Relaxed structures from a DFT study of one In atom on free-standing graphene with a six-atom hole (one ring)

They can include metastable forms and reference structures, such as a clean host or a free molecule. Learned potentials proposed many of the starting structures, and made any amorphous part.

A slab (C66In, net moment 1 μB), relaxed in r2SCAN+rVV10:
67
Lattice="14.7285 0 0 -7.3642 12.7552 0 0 0 14" pbc="T T F"
C 3.686 0.717 6.99
C 6.149 0.709 6.992
C 8.596 0.708 6.997
C 11.061 0.724 7.002
C 4.922 1.424 6.994
C 7.373 1.416 6.994
C 9.827 1.421 6.998
C 12.267 1.421 7.002
C 2.535 1.459 6.997
C 2.467 2.826 7.005
C 4.918 2.837 7.002
C 7.372 2.84 6.997
C 9.826 2.834 6.996
C 12.271 2.809 7.001
C 0.004 2.901 7.007
C -1.216 3.534 7.004
C 1.222 3.535 7.008
C 3.696 3.546 7.008
C 6.149 3.548 7.002
C 8.595 3.547 6.996
C 11.05 3.537 6.997
C -1.219 4.959 7.004
C 1.23 4.962 7.012
C 3.691 4.966 7.015
C 6.148 4.962 7.007
C 8.595 4.961 6.996
C 11.052 4.961 6.995
C -2.451 5.668 6.998
C 0.006 5.665 7.01
C 2.463 5.67 7.016
C 4.915 5.674 7.014
C 7.371 5.668 7.001
C 9.828 5.671 6.993
C -2.45 7.083 6.995
C 0.007 7.088 7.009
C 2.463 7.086 7.019
C 4.914 7.089 7.017
C 7.37 7.092 7.001
C 9.827 7.086 6.99
C -3.674 7.791 6.988
C -1.217 7.795 7
C 1.231 7.795 7.014
C 3.687 7.796 7.02
C 6.146 7.798 7.01
C 8.594 7.796 6.992
C -3.669 9.212 6.984
C -1.216 9.208 6.995
C 1.23 9.209 7.011
C 3.685 9.218 7.018
C 6.148 9.224 7.009
C 8.585 9.223 6.989
C -4.898 9.931 6.982
C -2.447 9.92 6.986
C 0.007 9.917 7.001
C 2.46 9.921 7.014
C 4.905 9.946 7.015
C 7.367 9.859 6.998
C -4.831 11.299 6.98
C -2.443 11.333 6.985
C 0.008 11.34 6.996
C 2.461 11.335 7.008
C 4.9 11.333 7.012
C -3.679 12.04 6.983
C -1.216 12.048 6.99
C 1.231 12.048 7
C 3.696 12.031 7.008
In 6.619 12.748 7.004

A slab (C66In, net moment 1 μB), relaxed in r2SCAN+rVV10:
67
Lattice="14.7285 0 0 -7.3642 12.7552 0 0 0 14" pbc="T T F"
C 3.628 0.721 6.988
C 6.129 0.707 6.991
C 8.605 0.707 6.998
C 11.106 0.721 7.002
In 0.001 0.825 6.993
C 2.417 1.417 6.986
C 4.884 1.414 6.988
C 7.367 1.408 6.994
C 9.849 1.414 7
C 12.317 1.416 6.998
C 2.436 2.814 6.985
C 4.897 2.825 6.988
C 7.367 2.828 6.995
C 9.837 2.824 6.999
C 12.297 2.814 6.996
C 0.003 2.93 6.987
C 3.671 3.529 6.986
C 6.137 3.531 6.993
C 8.596 3.531 6.998
C 11.063 3.529 6.998
C -1.205 3.585 6.99
C 1.21 3.585 6.985
C 6.139 4.943 6.996
C 8.595 4.943 7
C -1.226 4.992 6.99
C 1.231 4.993 6.986
C 3.677 4.955 6.989
C 11.057 4.955 6.997
C 7.367 5.645 7.001
C -2.457 5.684 6.994
C 0.002 5.693 6.988
C 2.462 5.684 6.988
C 4.905 5.656 6.995
C 9.828 5.656 7
C -2.456 7.094 6.994
C 0.002 7.109 6.99
C 2.461 7.094 6.993
C 4.907 7.07 7.002
C 7.367 7.066 7.006
C 9.827 7.07 7.002
C -3.682 7.79 6.999
C -1.225 7.809 6.992
C 1.229 7.809 6.992
C 3.686 7.79 7
C 6.141 7.768 7.008
C 8.592 7.769 7.007
C -3.676 9.208 6.999
C -1.223 9.219 6.993
C 1.228 9.219 6.996
C 3.68 9.207 7.005
C 6.144 9.191 7.014
C 8.589 9.191 7.01
C 7.366 9.809 7.015
C -4.91 9.913 7.004
C -2.458 9.925 6.995
C 0.002 9.925 6.994
C 2.463 9.925 7.002
C 4.914 9.912 7.012
C -4.848 11.282 6.999
C -2.461 11.338 6.993
C 0.002 11.346 6.995
C 2.466 11.337 7.003
C 4.852 11.281 7.012
C -3.705 12.042 6.993
C -1.229 12.049 6.992
C 1.233 12.049 6.998
C 3.709 12.041 7.006

A slab (C66In, net moment 1 μB), relaxed in r2SCAN+rVV10:
67
Lattice="14.7285 0 0 -7.3642 12.7552 0 0 0 14" pbc="T T F"
In 0.715 0.41 6.999
C 3.709 0.747 7.001
C 6.152 0.712 7.001
C 8.587 0.704 7.001
C 11.04 0.702 7.001
C 4.937 1.433 7.001
C 7.373 1.418 7.001
C 9.812 1.418 7
C 12.194 1.44 7
C 2.537 1.465 7.003
C 0.019 2.799 7
C 2.5 2.838 7.003
C 4.93 2.847 7.002
C 7.376 2.842 7
C 9.825 2.831 6.998
C 12.281 2.81 6.999
C -1.189 3.5 7
C 1.219 3.514 7.002
C 8.596 3.548 6.998
C 11.05 3.535 6.998
C 3.709 3.559 7.002
C 6.156 3.554 7.001
C -1.217 4.935 7.001
C 1.221 4.94 7.002
C 3.692 4.972 7.003
C 6.149 4.967 7.001
C 8.595 4.963 6.998
C 11.05 4.958 6.997
C -2.452 5.659 6.999
C -0.002 5.651 7.002
C 2.453 5.659 7.003
C 4.913 5.676 7.002
C 7.371 5.671 6.999
C 9.825 5.673 6.997
C -2.464 7.082 7
C -0.01 7.078 7.003
C 2.446 7.073 7.002
C 4.903 7.085 7.002
C 7.364 7.093 6.999
C 9.819 7.091 6.997
C -3.69 7.803 6.999
C -1.234 7.792 7.002
C 1.212 7.786 7.002
C 3.67 7.782 7.002
C 6.134 7.789 7.001
C 8.586 7.802 6.997
C -3.7 9.235 6.999
C -1.24 9.208 7.003
C 1.206 9.2 7.002
C 3.657 9.2 7.002
C 6.128 9.21 7.002
C 8.573 9.232 6.998
C 7.344 9.841 7
C -2.472 9.929 7.002
C -0.016 9.912 7.002
C 2.436 9.91 7.001
C 4.888 9.914 7.003
C -4.929 9.977 6.998
C -2.475 11.343 7.001
C -0.016 11.337 7.002
C 2.432 11.323 7.001
C 4.811 11.281 7.003
C -4.932 11.374 6.998
C 1.21 12.043 7.001
C 3.665 12.032 7.002
C -3.711 12.055 7
C -1.236 12.051 7.002
